Relaxed structures from a DFT study of these cases:
- Co (P63/mmc)
- pseudomorphic Co on bare TaC(100)

They can include metastable forms and reference structures, such as a clean host or a free molecule. Learned potentials proposed many of the starting structures, and made any amorphous part.

Whole layers (C8CoTa8, net moment 1.8 μB), relaxed in r2SCAN+rVV10 with the first 4 atoms held:
17
Lattice="2.6203 -1.7468 0 1.7468 2.6203 0 0 0 37.6" pbc="T T F"
Ta 0 0 2
C 2.184 0.437 2
C 0 0 4.227
Ta 2.184 0.437 4.227
Ta 0 0 6.443
C 2.183 0.437 6.456
C 2.62 -1.747 8.651
Ta 2.183 0.437 8.708
Ta 2.62 -1.746 10.886
C 2.183 0.437 10.909
C 2.619 -1.746 13.129
Ta 2.183 0.437 13.096
Ta 2.619 -1.746 15.368
C 2.183 0.437 15.371
C 2.62 -1.746 17.499
Ta 2.183 0.437 17.568
Co 2.619 -1.746 19.33

Whole layers (C8CoTa8, net moment 1.2 μB), relaxed in PBEsol with the first 4 atoms held:
17
Lattice="2.6203 -1.7468 0 1.7468 2.6203 0 0 0 37.6" pbc="T T F"
Ta 0 0 2
C 2.184 0.437 2
C 0 0 4.227
Ta 2.184 0.437 4.227
Ta 0 0 6.431
C 2.183 0.437 6.441
C 2.62 -1.746 8.633
Ta 2.183 0.437 8.676
Ta 0 0 10.856
C 2.183 0.437 10.873
Ta 2.183 0.436 13.059
C 1.747 2.62 13.085
C 2.183 0.435 15.315
Ta 1.747 2.619 15.297
C 1.746 2.618 17.44
Ta 2.183 0.434 17.49
Co 1.746 2.618 19.211

Whole layers (C8CoTa8, net moment 1.3 μB), relaxed in rev-vdW-DF2 with the first 4 atoms held:
17
Lattice="2.6203 -1.7468 0 1.7468 2.6203 0 0 0 37.6" pbc="T T F"
Ta 0 0 2
C 2.184 0.437 2
C 0 0 4.227
Ta 2.184 0.437 4.227
Ta 1.747 2.62 6.45
C 2.183 0.436 6.461
Ta 2.183 0.435 8.713
C 1.746 2.619 8.666
C 2.183 0.434 10.925
Ta 1.746 2.618 10.906
Ta 2.183 0.434 13.125
C 1.746 2.617 13.153
C 2.182 0.433 15.399
Ta 1.746 2.617 15.382
C 1.746 2.617 17.542
Ta 2.182 0.433 17.592
Co 1.746 2.617 19.34

Whole layers (C8CoTa8, net moment 1.6 μB), relaxed in RPBE with the first 4 atoms held:
17
Lattice="2.6203 -1.7468 0 1.7468 2.6203 0 0 0 37.6" pbc="T T F"
Ta 0 0 2
C 2.184 0.437 2
C 0 0 4.227
Ta 2.184 0.437 4.227
Ta 0 0 6.474
C 2.184 0.437 6.488
C 0 0 8.711
Ta 2.183 0.437 8.765
Ta 0 0 10.973
C 2.183 0.436 10.997
C 0 0 13.244
Ta 2.183 0.436 13.216
Ta 0 0 15.501
C 2.184 0.436 15.511
Ta 2.183 0.436 17.724
C 1.747 2.62 17.685
Co 0 0 19.513

Whole layers (C8Co2Ta8, net moment 3.8 μB), relaxed in r2SCAN+rVV10 with the first 4 atoms held:
18
Lattice="2.6203 -1.7468 0 1.7468 2.6203 0 0 0 37.6" pbc="T T F"
Ta 0 0 2
C 2.184 0.437 2
C 0 0 4.227
Ta 2.184 0.437 4.227
Ta 0 0 6.442
C 2.184 0.437 6.456
C 0.001 0 8.651
Ta 2.184 0.436 8.705
Ta 0.001 0 10.886
C 2.184 0.436 10.905
C 0.001 -0.001 13.128
Ta 2.184 0.436 13.09
Ta 0.001 -0.001 15.362
C 2.184 0.436 15.365
C 0.001 -0.001 17.52
Ta 2.185 0.436 17.553
Co 0 0 19.464
Co 2.183 0.437 20.413

Whole layers (C8Co2Ta8, net moment 3.4 μB), relaxed in PBEsol with the first 4 atoms held:
18
Lattice="2.6203 -1.7468 0 1.7468 2.6203 0 0 0 37.6" pbc="T T F"
Ta 0 0 2
C 2.184 0.437 2
C 0 0 4.227
Ta 2.184 0.437 4.227
Ta 0 0 6.432
C 2.184 0.437 6.441
C 0 0 8.635
Ta 2.184 0.437 8.674
Ta 0 0 10.86
C 2.183 0.437 10.871
C 0 0 13.084
Ta 2.183 0.437 13.064
Ta 0 0 15.3
C 2.183 0.437 15.311
C 2.62 -1.747 17.462
Ta 2.183 0.437 17.507
Co 2.62 -1.746 19.343
Co 2.183 0.437 20.206

Whole layers (C8Co2Ta8, net moment 3.4 μB), relaxed in rev-vdW-DF2 with the first 4 atoms held:
18
Lattice="2.6203 -1.7468 0 1.7468 2.6203 0 0 0 37.6" pbc="T T F"
Ta 0 0 2
C 2.184 0.437 2
C 0 0 4.227
Ta 2.184 0.437 4.227
Ta 0 0 6.452
C 2.184 0.437 6.461
C 0 0 8.67
Ta 2.184 0.437 8.712
Ta 0 0 10.911
C 2.184 0.437 10.925
Ta 2.184 0.437 13.132
C 0 0 13.152
Ta 0 0 15.385
C 2.184 0.437 15.396
C 0 0 17.563
Ta 2.184 0.437 17.609
Co 0 0 19.47
Co 2.184 0.437 20.356

Whole layers (C8Co2Ta8, net moment 3.6 μB), relaxed in RPBE with the first 4 atoms held:
18
Lattice="2.6203 -1.7468 0 1.7468 2.6203 0 0 0 37.6" pbc="T T F"
Ta 0 0 2
C 2.184 0.437 2
C 0 0 4.227
Ta 2.184 0.437 4.227
Ta 0 0 6.476
C 2.184 0.437 6.487
C 0 0 8.714
Ta 2.184 0.437 8.76
Ta 0 0 10.976
C 2.184 0.436 10.995
C 0 0 13.241
Ta 2.184 0.436 13.221
Ta 0.001 0 15.498
C 2.184 0.436 15.508
C 0.001 0 17.697
Ta 2.184 0.436 17.733
Co 0.001 0 19.639
Co 2.184 0.436 20.591

Whole layers (C8Co3Ta8, net moment 5.8 μB), relaxed in r2SCAN+rVV10 with the first 4 atoms held:
19
Lattice="2.6203 -1.7468 0 1.7468 2.6203 0 0 0 37.6" pbc="T T F"
Ta 0 0 2
C 2.184 0.437 2
C 0 0 4.227
Ta 2.184 0.437 4.227
Ta 0 0 6.433
C 2.183 0.436 6.457
C 1.747 2.62 8.647
Ta 2.183 0.436 8.705
C 2.183 0.436 10.894
Ta 1.747 2.62 10.89
Ta 2.183 0.436 13.072
C 1.747 2.62 13.13
C 2.183 0.436 15.365
Ta 1.746 2.62 15.357
C 1.746 2.619 17.487
Ta 2.183 0.436 17.582
Co 4.366 0.873 19.391
Co 2.182 0.436 20.65
Co 4.364 0.873 21.735

Whole layers (C8Co3Ta8, net moment 4.9 μB), relaxed in PBEsol with the first 4 atoms held:
19
Lattice="2.6203 -1.7468 0 1.7468 2.6203 0 0 0 37.6" pbc="T T F"
Ta 0 0 2
C 2.184 0.437 2
C 0 0 4.227
Ta 2.184 0.437 4.227
Ta 0 0 6.429
C 2.184 0.437 6.443
C 0 0 8.632
Ta 2.184 0.437 8.676
Ta 0 0 10.858
C 2.184 0.437 10.871
C 0 0 13.085
Ta 2.184 0.437 13.056
Ta 0 0 15.304
C 2.184 0.437 15.317
C 0 0 17.442
Ta 2.184 0.437 17.502
Co 0 0 19.293
Co 2.183 0.437 20.578
Co 0 0 21.521

Whole layers (C8Co3Ta8, net moment 5 μB), relaxed in rev-vdW-DF2 with the first 4 atoms held:
19
Lattice="2.6203 -1.7468 0 1.7468 2.6203 0 0 0 37.6" pbc="T T F"
Ta 0 0 2
C 2.184 0.437 2
C 0 0 4.227
Ta 2.184 0.437 4.227
Ta 0 0 6.446
C 2.184 0.437 6.463
C 0 0 8.665
Ta 2.184 0.437 8.714
Ta 0 0 10.909
C 2.184 0.437 10.922
Ta 2.184 0.437 13.119
C 0 0 13.153
Ta 0 0 15.389
C 2.184 0.437 15.4
C 0 0 17.54
Ta 2.184 0.437 17.605
Co 0 0 19.414
Co 2.184 0.437 20.722
Co 0 0 21.685

Whole layers (C8Co3Ta8, net moment 5.3 μB), relaxed in RPBE with the first 4 atoms held:
19
Lattice="2.6203 -1.7468 0 1.7468 2.6203 0 0 0 37.6" pbc="T T F"
Ta 0 0 2
C 2.184 0.437 2
C 0 0 4.227
Ta 2.184 0.437 4.227
Ta 0 0 6.468
C 2.184 0.437 6.489
C 0 0 8.708
Ta 2.184 0.437 8.764
Ta 0 0 10.974
C 2.184 0.437 10.989
C 0 0 13.243
Ta 2.184 0.437 13.201
Ta 0 0 15.504
C 2.184 0.437 15.509
C 0 0 17.674
Ta 2.184 0.437 17.734
Co 0 0 19.578
Co 2.184 0.436 20.93
Co 0 0 21.935
